Relaxed structures: P-4m2 AlInAs2(001) [zincblende (100)] on I-4 ZnIn2Se4(100)

4 cells of AlInAs2(001) on 1 of ZnIn2Se4(100), with [1-10] along [010]; the film is strained by −1.4% and −2.6% in the plane and +2.1% along its normal. The learned potential PET-MAD placed the film on the substrate, for up to three pairs of terminations. DFT then relaxed up to 6 Å on each side of the interface, with the rest of the substrate held and the rest of the film rigid, and the same atoms of each slab alone.

The interface (16 Al, 32 As, 32 In, 32 Se and 8 Zn atoms), relaxed in r2SCAN+rVV10:
120
Lattice="5.7044 0 0 0 11.5475 0 0 0 60.48" pbc="T T F"
Se 1.536 7.035 6.827
Se 4.326 10.201 6.778
In 0.022 8.534 8.142
Zn 2.514 6.176 8.736
In 3.219 11.057 8.826
Se 1.354 4.264 9.702
Se 4.468 1.53 9.823
Se 4.177 7.357 9.974
Se 1.326 9.952 10.072
In 2.836 2.9 11.342
In 5.69 5.774 11.346
Zn 0.011 0.024 11.359
Se 4.202 10.03 12.573
Se 1.624 7.292 12.694
Se 1.229 1.518 12.846
Se 4.354 4.256 12.968
In 2.852 0 14.197
Zn 2.852 5.774 14.197
In 0 8.661 14.197
Se 1.35 4.256 15.425
Se 4.476 1.518 15.547
Se 4.081 7.292 15.699
Se 1.502 10.03 15.82
Zn 0 0 17.049
In 2.852 2.887 17.049
In 0 5.774 17.049
Se 4.202 10.03 18.277
Se 1.624 7.292 18.399
Se 1.229 1.518 18.551
Se 4.354 4.256 18.672
In 2.852 0 19.901
Zn 2.852 5.774 19.901
In 0 8.661 19.901
Se 1.35 4.256 21.13
Se 4.476 1.518 21.251
Se 4.081 7.292 21.403
Se 1.502 10.03 21.524
Zn 0 0 22.753
In 2.852 2.887 22.753
In 0 5.774 22.753
Se 4.202 10.03 23.982
Se 1.624 7.292 24.103
Se 1.207 1.512 24.252
Se 4.335 4.278 24.367
Zn 2.869 5.807 25.647
In 5.664 8.61 25.612
In 2.792 11.481 25.564
Se 1.216 4.378 26.698
Se 4.355 1.537 26.836
Se 4.114 7.285 27.213
Se 1.485 9.976 27.278
Zn 0.258 0.291 28.109
In 2.695 2.965 28.264
In 0.232 5.934 28.627
Se 0.991 1.763 29.782
Se 4.063 4.399 29.945
In 2.128 6.162 30.719
In 2.712 2.509 31.809
As 1.626 9.402 32.39
As 4.417 0.808 32.506
As 1.056 4.317 32.595
As 3.362 7.571 32.61
Al 5.416 2.561 33.942
Al 5.549 8.512 33.852
Al 2.685 11.168 33.884
Al 2.522 5.637 34.067
As 1.232 1.136 35.276
As 4.019 4.097 35.3
As 4.079 9.802 35.339
As 1.045 7.01 35.385
In 2.606 2.61 36.953
In 5.458 5.497 36.953
In 2.606 8.383 36.953
In 5.458 11.27 36.953
As 4.03 1.165 38.585
As 1.178 4.051 38.585
As 4.03 6.938 38.585
As 1.178 9.825 38.585
Al 5.456 2.611 39.965
Al 2.603 5.498 39.965
Al 5.456 8.385 39.965
Al 2.603 11.272 39.965
As 1.177 1.167 41.343
As 4.029 4.054 41.343
As 1.177 6.941 41.343
As 4.029 9.828 41.343
In 2.606 2.61 42.977
In 5.458 5.497 42.977
In 2.606 8.383 42.977
In 5.458 11.27 42.977
As 4.03 1.165 44.609
As 1.178 4.051 44.609
As 4.03 6.938 44.609
As 1.178 9.825 44.609
Al 5.456 2.611 45.989
Al 2.603 5.498 45.989
Al 5.456 8.385 45.989
Al 2.603 11.272 45.989
As 1.177 1.167 47.367
As 4.029 4.054 47.367
As 1.177 6.941 47.367
As 4.029 9.828 47.367
In 2.606 2.61 49.001
In 5.458 5.497 49.001
In 2.606 8.383 49.001
In 5.458 11.27 49.001
As 4.048 1.155 50.629
As 1.167 4.066 50.627
As 4.048 6.928 50.629
As 1.167 9.84 50.627
Al 5.457 2.616 52.037
Al 2.605 5.498 52.032
Al 5.457 8.389 52.037
Al 2.605 11.272 52.032
As 1.484 1.469 53.487
As 3.723 3.753 53.488
As 1.484 7.243 53.487
As 3.723 9.527 53.488
In 5.447 5.506 53.724
In 5.447 11.28 53.724

The strained slab of P-4m2 AlInAs2(001) [zincblende (100)] alone (16 Al, 32 As and 16 In atoms), relaxed in r2SCAN+rVV10:
64
Lattice="5.7044 0 0 0 11.5475 0 0 0 34.56" pbc="T T F"
In 2.584 2.614 6.446
In 2.584 8.388 6.448
As 4.309 0.881 6.774
As 0.861 4.348 6.776
As 4.308 6.654 6.777
As 0.861 10.123 6.779
Al 5.438 2.614 8.239
Al 2.585 5.5 8.232
Al 5.437 8.388 8.24
Al 2.587 11.276 8.232
As 1.173 1.181 9.631
As 4.003 4.051 9.631
As 1.172 6.955 9.631
As 4.003 9.825 9.631
In 2.588 2.616 11.257
In 5.441 5.503 11.257
In 2.588 8.39 11.257
In 5.441 11.277 11.257
As 4.013 1.171 12.889
As 1.161 4.058 12.889
As 4.013 6.945 12.889
As 1.161 9.832 12.889
Al 5.439 2.618 14.269
Al 2.586 5.505 14.269
Al 5.439 8.392 14.269
Al 2.586 11.278 14.269
As 1.16 1.173 15.647
As 4.012 4.06 15.647
As 1.16 6.947 15.647
As 4.012 9.834 15.647
In 2.588 2.616 17.281
In 5.441 5.503 17.281
In 2.588 8.39 17.281
In 5.441 11.277 17.281
As 4.013 1.171 18.913
As 1.161 4.058 18.913
As 4.013 6.945 18.913
As 1.161 9.832 18.913
Al 5.439 2.618 20.293
Al 2.586 5.505 20.293
Al 5.439 8.392 20.293
Al 2.586 11.278 20.293
As 1.16 1.173 21.671
As 4.012 4.06 21.671
As 1.16 6.947 21.671
As 4.012 9.834 21.671
In 2.588 2.616 23.304
In 5.441 5.503 23.304
In 2.588 8.39 23.304
In 5.441 11.277 23.304
As 4.03 1.161 24.933
As 1.15 4.072 24.931
As 4.03 6.935 24.933
As 1.15 9.846 24.931
Al 5.44 2.622 26.34
Al 2.588 5.505 26.336
Al 5.44 8.396 26.34
Al 2.588 11.279 26.336
As 1.466 1.475 27.79
As 3.706 3.759 27.792
As 1.466 7.249 27.79
As 3.706 9.533 27.792
In 5.43 5.513 28.028
In 5.43 11.287 28.028
